Relaxed structures from a DFT study of randomly placed interstitial O atoms in TiSi2 (Cmcm); 3.0 per 100 lattice sites

They can include metastable forms, forms that only their symmetry keeps from distorting, and reference structures, such as a clean host or a free molecule. Many lattices were held, and may come from another functional. Learned potentials proposed many of the starting structures, and made any amorphous part.

A periodic cell (6 O, 132 Si and 66 Ti atoms), relaxed in PBEsol with the lattice free:
204
Lattice="1.8084 -6.7531 -10.7123 14.2574 -0.0531 3.5704 0.0538 -13.48 7.1334" pbc="T T T"
Si 1.791 -10.091 -8.032
Si 5.339 -10.04 -8.018
Si 7.156 -7.567 -8.038
Si 10.737 -7.605 -8.037
Si 3.576 -7.544 -8.025
Ti 1.791 -5.38 -8.021
Si 1.794 -12.701 -6.268
Si 3.574 -10.077 -6.25
Ti 8.944 -8.141 -6.262
Si 7.157 -5.96 -6.253
Si 10.729 -5.997 -6.254
Si 5.393 -12.556 -6.186
Si 7.137 -10.071 -6.238
Si 10.719 -10.118 -6.243
Ti 12.515 -8.168 -6.249
Ti 16.046 -8.171 -6.234
Ti 1.796 -8.107 -6.241
Ti 5.355 -8.086 -6.241
Si 14.273 -5.999 -6.229
Si 3.579 -5.934 -6.24
O 10.447 -14.179 -4.55
Si 3.631 -16.851 -4.462
Si 1.819 -14.295 -4.455
Si 8.78 -14.297 -4.517
Si 5.382 -14.228 -4.453
Ti 3.539 -12.063 -4.478
Ti 10.696 -12.092 -4.535
Ti 14.288 -12.138 -4.462
Ti 7.07 -12.021 -4.467
Si 12.507 -10.156 -4.476
Si 1.803 -10.085 -4.466
Si 5.345 -10.066 -4.454
Si 8.921 -10.137 -4.466
Si 7.157 -7.57 -4.467
Si 10.743 -7.613 -4.485
Si 14.281 -7.607 -4.457
Si 3.58 -7.545 -4.451
Ti 1.781 -5.369 -4.463
Ti 5.363 -5.384 -4.457
Ti 8.953 -5.416 -4.47
Ti 12.509 -5.43 -4.461
Si 3.603 -3.428 -4.469
Si 3.623 -19.41 -2.657
Si 1.851 -16.87 -2.663
Si 5.422 -16.874 -2.688
Si 9.008 -16.928 -2.728
Ti 10.87 -14.991 -2.653
Ti 3.598 -14.878 -2.683
Si 12.535 -12.782 -2.707
Si 1.789 -12.673 -2.708
Si 5.185 -12.598 -2.667
Si 10.734 -10.15 -2.7
Si 14.284 -10.153 -2.684
Si 3.571 -10.082 -2.665
Si 7.117 -10.055 -2.66
Ti 8.987 -8.161 -2.713
Ti 12.515 -8.172 -2.688
Ti 1.796 -8.105 -2.668
Si 7.171 -5.96 -2.685
Si 10.746 -6.005 -2.707
Si 14.274 -5.995 -2.675
Si 3.551 -5.926 -2.689
Si 1.79 -3.361 -2.687
Si 5.384 -3.357 -2.686
Si 8.951 -3.415 -2.678
Ti 7.254 -14.954 -2.64
Ti 14.327 -14.96 -2.638
O 7.557 -12.883 -2.596
Si 9.214 -12.669 -2.617
Ti 5.36 -8.099 -2.645
Si 7.286 -7.647 -0.973
Ti 8.998 -5.398 -0.961
Ti 5.421 -18.874 -0.901
Ti 9.005 -18.913 -0.913
Ti 12.565 -18.926 -0.893
Si 10.788 -16.951 -0.911
Si 3.634 -16.894 -0.909
Si 7.223 -16.93 -0.918
Si 14.326 -16.933 -0.873
Si 9.138 -14.475 -0.875
Si 12.57 -14.368 -0.886
Si 1.803 -14.263 -0.926
Si 5.387 -14.268 -0.917
Ti 10.79 -12.16 -0.856
Ti 3.507 -12.07 -0.887
Ti 14.291 -12.147 -0.919
Si 8.943 -10.204 -0.926
Si 12.516 -10.162 -0.917
Si 1.799 -10.085 -0.894
Si 5.347 -10.115 -0.866
Si 10.738 -7.596 -0.914
Si 14.283 -7.6 -0.897
Ti 5.332 -5.363 -0.944
Ti 12.488 -5.413 -0.896
Ti 1.733 -5.35 -0.905
Si 3.562 -3.383 -0.902
Si 7.152 -3.423 -0.874
Si 10.723 -3.416 -0.885
Si 14.27 -3.441 -0.888
Ti 7.033 -12.109 -0.795
Si 3.561 -7.463 -0.816
Ti 3.612 -14.911 0.724
Ti 7.313 -14.938 0.795
Si 1.721 -12.614 0.832
Ti 5.516 -8.156 0.849
Ti 1.672 -8.125 0.84
Si 3.504 -5.615 0.811
Si 12.561 -16.951 0.895
Si 1.854 -16.86 0.9
Si 9.016 -16.93 0.863
Si 5.439 -16.847 0.871
Ti 10.841 -14.968 0.893
Ti 14.318 -14.949 0.886
Si 8.992 -12.802 0.882
Si 12.55 -12.759 0.875
Si 5.233 -12.617 0.877
Si 7.185 -10.152 0.911
Si 10.741 -10.185 0.864
Si 14.289 -10.166 0.867
Si 3.574 -10.033 0.929
Ti 8.999 -8.212 0.877
Ti 12.508 -8.19 0.853
O 5.901 -6.104 0.92
Si 7.562 -6.019 0.907
Si 10.721 -5.989 0.886
Si 14.253 -5.976 0.877
Si 8.93 -3.422 0.91
Si 12.483 -3.434 0.897
Si 1.766 -3.336 0.898
Si 5.33 -3.304 0.889
Ti 3.555 -1.363 0.883
Ti 7.162 -1.407 0.891
Ti 10.723 -1.44 0.902
O 6.762 -14.152 2.636
Ti 10.785 -12.189 2.645
Ti 14.278 -12.151 2.636
Si 12.514 -10.18 2.628
Si 10.774 -7.61 2.635
Si 14.241 -7.587 2.639
Si 3.93 -7.472 2.612
O 2.276 -7.314 2.629
Si 7.239 -16.95 2.659
Si 10.787 -16.927 2.675
Si 14.332 -16.93 2.673
Si 5.097 -14.375 2.661
Si 9.148 -14.418 2.676
Si 1.54 -14.27 2.681
Si 12.565 -14.346 2.664
O 3.237 -14.085 2.673
Ti 7.126 -12.123 2.674
Ti 3.497 -12.002 2.693
Si 8.975 -10.219 2.662
Si 1.757 -10.115 2.677
Si 5.385 -10.133 2.678
Ti 12.486 -5.402 2.676
Ti 1.786 -5.284 2.69
Ti 5.221 -5.246 2.716
Si 7.126 -3.401 2.67
Si 10.707 -3.404 2.691
Si 14.258 -3.419 2.69
Si 12.47 -0.85 2.7
Si 7.32 -7.676 2.764
Ti 8.993 -5.392 2.771
Ti 14.303 -14.942 4.421
Si 9 -12.762 4.43
Si 12.541 -12.754 4.448
Si 10.771 -10.229 4.427
Si 14.27 -10.179 4.425
Si 3.579 -10.06 4.446
Ti 9.114 -8.265 4.382
Ti 12.51 -8.215 4.408
Si 7.02 -5.848 4.38
Si 12.555 -16.932 4.459
Ti 7.291 -14.923 4.499
Ti 10.82 -14.932 4.469
Si 1.736 -12.604 4.534
Si 5.302 -12.642 4.502
Si 7.192 -10.138 4.464
Ti 1.744 -8.105 4.49
Ti 5.387 -8.132 4.46
Si 10.767 -6.04 4.475
Si 14.232 -6.005 4.472
Si 12.479 -3.409 4.463
Ti 3.617 -14.882 4.615
Ti 7.178 -12.169 6.209
Ti 10.771 -12.187 6.242
Si 9.005 -10.257 6.221
Si 5.382 -10.153 6.237
Si 12.526 -10.184 6.244
Si 14.116 -7.627 6.247
Si 9.022 -14.352 6.253
Si 1.8 -14.256 6.28
Si 5.435 -14.31 6.258
Si 12.555 -14.342 6.253
Ti 3.574 -12.097 6.26
Ti 14.278 -12.144 6.252
Si 10.908 -7.684 6.253
Si 5.395 -12.682 8.026
Si 8.974 -12.727 8.017
Si 12.529 -12.739 8.044
Si 10.758 -10.206 8.037
Ti 14.292 -14.927 8.082
Si 14.285 -10.165 8.063
Ti 14.277 -12.146 9.855

A periodic cell (6 O, 132 Si and 66 Ti atoms), relaxed in PBEsol with the lattice free:
204
Lattice="-8.937 6.7969 7.134 3.5068 13.5044 -3.5654 -10.6805 0.0433 -10.6881" pbc="T T T"
Ti -7.174 12.191 -13.366
Ti -8.909 8.198 -11.597
Si -7.155 10.207 -11.59
Si -8.881 12.759 -11.575
Si -5.392 12.765 -11.578
Ti -8.854 5.377 -9.853
Si -10.697 3.442 -9.767
Si -7.143 7.576 -9.797
Si -10.587 7.697 -9.832
Si -8.866 10.158 -9.79
Si -5.378 10.181 -9.812
Ti -10.528 12.107 -9.784
Ti -7.106 12.165 -9.772
Ti -3.611 12.17 -9.81
Si -8.923 14.333 -9.757
Si -5.391 14.36 -9.781
Si -12.826 12.759 -8.059
O -11.169 13.006 -8.08
Ti -10.878 15.046 -8.07
Ti -14.435 15.084 -8.07
Ti -10.674 1.434 -7.995
Si -12.501 3.361 -7.99
Si -8.901 3.403 -8.005
Si -10.284 5.996 -7.994
Si -7.122 5.973 -8.004
O -11.944 6.154 -8.002
Ti -12.413 8.172 -8.005
Ti -8.865 8.189 -7.986
Ti -5.387 8.2 -8.014
Si -14.256 10.105 -8.013
Si -10.655 10.103 -7.999
Si -7.118 10.162 -7.979
Si -3.606 10.2 -8.024
Si -1.831 12.741 -8.018
Si -5.32 12.753 -8.001
Ti -7.159 14.948 -7.982
Si -12.603 16.999 -8.041
Si -8.73 12.708 -7.928
Si -14.3 7.605 -6.26
Ti -10.715 12.101 -6.29
Si -9.116 14.526 -6.349
Si -14.357 17.007 -6.263
Si -10.814 16.999 -6.277
Si -7.132 3.376 -6.21
Si -14.308 3.479 -6.232
Si -10.697 3.452 -6.23
Ti -12.577 5.417 -6.204
Ti -16.13 5.46 -6.231
Si -7.123 7.567 -6.189
Si -10.604 7.726 -6.158
Si -5.321 10.141 -6.191
Si -16.069 10.195 -6.243
Si -12.489 10.168 -6.228
Si -8.895 10.189 -6.167
Si -1.821 10.153 -6.24
Ti -6.978 12.106 -6.187
Ti -3.545 12.136 -6.205
Ti -0.049 12.154 -6.247
Si -5.368 14.316 -6.182
Si -1.832 14.335 -6.222
Si -16.171 14.48 -6.216
Si -12.671 14.455 -6.227
Ti -12.583 18.981 -6.235
Ti -8.851 5.379 -6.144
Ti -5.411 5.361 -6.144
Si -3.702 7.687 -6.149
Ti -14.272 12.13 -6.112
Si -12.507 3.443 -4.464
Si -14.329 6.011 -4.451
Si -10.711 6.011 -4.465
Si -3.566 5.968 -4.459
Ti -1.811 8.129 -4.472
Ti -16.079 8.189 -4.459
Ti -12.501 8.159 -4.456
Si -14.283 10.139 -4.463
Si -0.045 10.144 -4.47
Si -17.853 10.187 -4.451
Si 1.73 12.736 -4.46
Si -16.087 12.825 -4.483
Si -9.362 12.831 -4.47
O -7.701 12.996 -4.525
Ti -14.374 15.015 -4.477
Ti -10.839 15.022 -4.495
Ti -7.329 15.036 -4.512
Si -12.576 16.994 -4.479
Si -9.034 16.999 -4.49
Ti -7.123 1.409 -4.424
Si -8.914 3.399 -4.418
Si -5.35 3.383 -4.424
Si -17.874 6.049 -4.447
Si -7.133 5.987 -4.381
Ti -5.369 8.147 -4.374
Ti -8.901 8.153 -4.397
Si -10.726 10.14 -4.438
Si -7.106 10.07 -4.433
Si -3.556 10.125 -4.413
Si -5.153 12.679 -4.366
Si -1.761 12.729 -4.448
Si -12.495 12.807 -4.442
Ti -3.599 14.928 -4.417
Ti -7.128 12.091 -2.797
Ti -14.336 12.159 -2.75
Si -5.557 14.511 -2.807
Si -3.573 3.378 -2.661
Si -10.731 3.472 -2.685
Ti -8.94 5.413 -2.662
Ti -5.354 5.37 -2.653
Ti -1.796 5.355 -2.657
Ti -12.521 5.453 -2.699
Si -0.044 7.542 -2.659
Si -14.296 7.635 -2.68
Si -10.73 7.606 -2.658
Si -17.853 7.662 -2.662
Si -1.751 10.077 -2.651
Si 1.74 10.146 -2.673
Si -16.069 10.17 -2.68
Si -12.516 10.163 -2.66
Si -8.937 10.153 -2.666
Ti 0.024 12.113 -2.679
Si 1.725 14.327 -2.658
Si -12.654 14.486 -2.729
Si -10.803 16.984 -2.686
Si -7.258 16.998 -2.726
Ti -9.021 18.967 -2.687
Si -7.136 3.401 -2.649
Si -3.56 7.543 -2.636
Si -7.146 7.595 -2.62
Si -5.337 10.152 -2.61
Ti -3.397 12.047 -2.632
Ti -10.71 12.11 -2.599
Si -1.815 14.289 -2.626
Si -9.135 14.494 -2.631
Si -8.797 12.743 -0.952
O -4.164 12.959 -1.003
Ti -7.281 15.036 -0.964
Ti -3.571 1.399 -0.872
Si -8.953 3.427 -0.899
Si -5.36 3.387 -0.872
Si -1.794 3.377 -0.869
Si -3.601 5.931 -0.875
Si -14.297 6.041 -0.897
Si -10.74 5.993 -0.895
Si -7.167 5.952 -0.885
Si -0.022 5.955 -0.854
Ti -5.368 8.119 -0.861
Ti -16.069 8.212 -0.88
Ti -12.527 8.185 -0.883
Ti -8.95 8.15 -0.877
Si -3.544 10.022 -0.874
Si -10.712 10.093 -0.875
Si -7.155 10.119 -0.888
Si 0.008 10.117 -0.869
Si -14.298 10.178 -0.88
Si -12.935 12.79 -0.873
Si -5.832 12.861 -0.924
Ti -0.05 14.901 -0.852
Ti -10.868 15.019 -0.872
Ti -3.772 14.988 -0.926
Si -1.901 16.907 -0.893
Si -9.025 16.983 -0.911
Si -5.476 16.982 -0.926
Ti -1.771 8.106 -0.849
Si -1.572 12.631 -0.85
O -11.279 12.975 -0.828
Ti -3.513 12.081 0.668
Si -1.977 14.427 0.773
Si -7.174 3.436 0.888
Si -3.594 3.38 0.905
Ti -1.874 5.342 0.886
Ti -8.964 5.435 0.877
Ti -5.419 5.386 0.883
Si -3.598 7.54 0.93
Si -14.294 7.64 0.902
Si -10.741 7.614 0.89
Si -7.176 7.585 0.892
Si -8.946 10.131 0.908
Si -1.759 10.144 0.929
Si -12.512 10.201 0.887
Si -5.368 10.163 0.907
Ti -10.641 12.123 0.922
Ti -7.223 12.119 0.918
Si -8.989 14.335 0.867
Si -5.639 14.533 0.862
Si -7.244 16.974 0.864
Si -3.714 16.967 0.86
Ti -5.47 18.952 0.879
O -4 12.929 2.589
Si -3.76 5.898 2.682
Si -10.745 6.022 2.669
Si -7.202 5.987 2.668
Ti -5.422 8.145 2.677
Ti -12.513 8.201 2.679
Ti -8.962 8.169 2.684
Si -7.17 10.129 2.691
Si -10.735 10.164 2.686
Si -8.957 12.753 2.702
Si -5.699 12.826 2.656
Ti -7.27 14.994 2.684
Si -5.472 16.991 2.657
Si -10.738 7.63 4.462
Si -7.191 7.601 4.456
Si -8.96 10.157 4.47
Ti -7.194 12.14 4.495
Ti -8.957 8.188 6.253

A periodic cell (6 O, 132 Si and 66 Ti atoms), relaxed in PBEsol with the lattice free:
204
Lattice="10.7052 -0.0005 7.1312 -3.5672 -13.495 3.5648 8.9238 -6.7505 -10.7004" pbc="T T T"
Ti 8.889 -8.142 -9.766
Si 7.032 -7.651 -8.06
Ti 7.106 -12.119 -7.989
Si 8.904 -10.142 -7.998
Si 10.712 -7.521 -8.008
Si 10.717 -10.103 -6.263
Ti 12.552 -8.141 -6.269
Si 6.992 -19.376 -6.221
Si 5.352 -16.853 -6.195
Si 8.915 -16.812 -6.249
Ti 7.14 -14.862 -6.187
Si 5.299 -12.696 -6.241
Si 8.914 -12.68 -6.212
Si 7.101 -10.149 -6.225
Ti 5.305 -8.18 -6.237
Ti 8.851 -8.174 -6.224
O 8.405 -6.147 -6.166
Si 6.745 -5.976 -6.206
Si 10.902 -5.863 -6.242
Ti 8.965 -18.863 -4.463
Si 10.771 -16.91 -4.514
Si 9.097 -14.417 -4.549
Si 12.545 -14.303 -4.499
Ti 3.457 -12.09 -4.512
Ti 7.01 -12.092 -4.453
Ti 10.79 -12.111 -4.547
Ti 14.281 -12.11 -4.469
Si 8.901 -10.181 -4.468
Si 5.263 -10.137 -4.465
Si 12.512 -10.107 -4.484
Si 14.294 -7.572 -4.461
Si 10.758 -7.538 -4.512
Ti 9.118 -5.32 -4.451
Ti 5.37 -18.835 -4.414
Si 3.587 -16.869 -4.411
Si 7.175 -16.893 -4.447
Si 5.34 -14.249 -4.377
Si 6.987 -7.709 -4.375
Ti 12.593 -5.368 -4.441
Ti 5.358 -5.313 -4.345
Ti 8.919 -8.151 -2.765
Si 7.306 -5.92 -2.773
Si 10.78 -19.482 -2.69
Si 9.04 -16.915 -2.703
Si 12.545 -16.887 -2.679
Ti 3.478 -14.854 -2.716
Ti 7.405 -14.93 -2.715
Ti 10.838 -14.936 -2.717
Ti 14.295 -14.886 -2.679
O 7.698 -12.861 -2.685
Si 9.353 -12.765 -2.692
Si 12.524 -12.719 -2.697
Si 16.048 -12.694 -2.669
Si 5.069 -12.485 -2.729
Si 3.46 -10.137 -2.687
Si 10.698 -10.132 -2.721
Si 14.27 -10.135 -2.682
Si 17.831 -10.145 -2.656
Si 7.049 -10.049 -2.686
Ti 5.177 -8.175 -2.653
Ti 16.04 -8.162 -2.692
Ti 12.499 -8.142 -2.684
Si 10.801 -5.979 -2.655
Si 14.33 -5.966 -2.698
Si 5.38 -3.297 -2.654
Si 1.785 -16.849 -2.638
Si 5.434 -16.733 -2.645
O 4.783 -6.149 -2.587
Si 3.126 -5.992 -2.645
Si 17.854 -5.964 -2.648
Si 4.988 -14.215 -0.953
O 6.645 -14.127 -0.952
Si 8.877 -10.185 -0.974
Si 10.59 -7.708 -0.996
Si 7.136 -7.533 -0.959
Ti 8.931 -5.337 -0.998
Ti 16.066 -5.346 -0.959
Ti 12.539 -18.867 -0.89
Si 3.607 -16.895 -0.913
Si 7.265 -16.904 -0.895
Si 10.786 -16.882 -0.885
Si 14.299 -16.854 -0.874
Si 9.204 -14.479 -0.859
Si 1.745 -14.268 -0.875
Si 12.542 -14.316 -0.891
Si 16.054 -14.303 -0.876
Ti 6.936 -12.053 -0.914
Ti 10.778 -12.119 -0.869
Ti 14.26 -12.119 -0.904
Si 1.706 -10.116 -0.861
Si 5.261 -10.094 -0.893
Si 12.469 -10.132 -0.924
Si 16.034 -10.136 -0.895
Si 14.276 -7.544 -0.889
Ti 5.483 -5.327 -0.874
Ti 12.627 -5.332 -0.92
Si 3.572 -3.403 -0.882
Si 7.19 -3.368 -0.908
Si 10.747 -3.375 -0.89
Ti 3.439 -12.056 -0.85
Si 3.386 -7.681 -0.81
Ti 1.692 -5.349 -0.812
Si 5.419 -16.81 0.838
Si 8.925 -12.739 0.808
Si 7.103 -10.107 0.844
Ti 8.874 -8.181 0.848
Ti 12.361 -8.184 0.835
O 11.961 -6.15 0.825
Si 8.991 -16.86 0.909
Si 12.541 -16.868 0.898
Ti -0.016 -14.854 0.94
Ti 3.564 -14.872 0.901
Ti 7.24 -14.872 0.893
Ti 10.798 -14.894 0.93
Ti 14.287 -14.87 0.919
Si 12.477 -12.705 0.879
Si 5.248 -12.609 0.916
Si 10.655 -10.159 0.854
Si -0.044 -10.118 0.921
Si 3.515 -10.086 0.909
Si 14.216 -10.122 0.863
Ti 1.711 -8.134 0.95
Ti 5.333 -8.106 0.854
Si 7.189 -5.957 0.879
Si 10.303 -5.997 0.863
Si -0.05 -5.948 0.934
Si 3.568 -5.938 0.855
Si 14.443 -5.916 0.911
Si 1.776 -3.353 0.923
Si 5.384 -3.388 0.879
Si 8.953 -3.366 0.879
Si 12.527 -3.299 0.889
Ti 3.636 -1.426 0.904
Si 1.738 -12.709 0.955
Si 1.871 -14.437 2.641
Si 5.383 -14.29 2.638
Ti 3.596 -12.076 2.646
Ti 7.119 -12.109 2.617
Si 5.354 -10.091 2.643
Si 8.879 -10.144 2.644
Si 12.405 -10.129 2.632
Si 14.116 -7.648 2.586
Si 3.591 -7.543 2.649
Ti 5.385 -5.363 2.64
Ti 12.487 -5.309 2.616
Si 10.754 -16.852 2.687
Si -1.813 -14.284 2.728
Si 8.955 -14.293 2.676
Si 12.479 -14.271 2.679
Ti -0.118 -12.081 2.655
Ti 10.662 -12.119 2.652
Si 1.761 -10.152 2.702
Si -1.817 -10.089 2.696
Si 10.558 -7.664 2.714
Si 7.128 -7.557 2.66
Si -0.038 -7.544 2.707
Ti 1.783 -5.369 2.673
Ti 8.894 -5.349 2.743
Si 3.59 -3.392 2.662
Si 7.166 -3.371 2.682
Si 10.709 -3.365 2.668
Si 14.265 -3.353 2.731
Si 5.485 -0.931 2.73
Ti 7.147 -14.865 4.444
O 0.521 -12.9 4.421
Si 5.382 -12.709 4.449
Si 3.609 -10.112 4.439
Si 7.13 -10.147 4.436
Ti 12.386 -8.175 4.442
Ti 1.849 -8.135 4.407
Ti 5.373 -8.135 4.44
Si 3.613 -5.941 4.414
Si 5.375 -3.389 4.448
Ti 3.628 -14.903 4.452
Ti 10.707 -14.856 4.471
Si 2.178 -12.728 4.472
Si 8.901 -12.688 4.453
Si 12.417 -12.667 4.459
Si 10.646 -10.148 4.453
Ti 8.869 -8.162 4.482
Si 7.122 -5.962 4.468
Si 10.684 -5.981 4.45
Si 8.935 -3.377 4.476
Si 12.47 -3.353 4.483
Ti 7.186 -1.404 4.499
Ti 10.704 -1.383 4.477
Si 5.382 -14.31 6.249
Ti 7.128 -12.106 6.238
Si 5.381 -10.11 6.232
Si 7.141 -3.389 6.245
Si 8.916 -14.296 6.253
Ti 3.657 -12.11 6.287
Ti 10.662 -12.105 6.273
Si 8.892 -10.119 6.252
Si 7.123 -7.552 6.253
Si 10.659 -7.548 6.269
Ti 8.911 -5.367 6.253
Si 10.688 -3.358 6.272
Si 8.935 -0.808 6.265
Si 5.387 -12.715 8.043
Si 8.87 -12.693 8.034
Si 7.132 -10.123 8.031
Ti 8.895 -8.126 8.036
Ti 7.104 -12.088 9.821
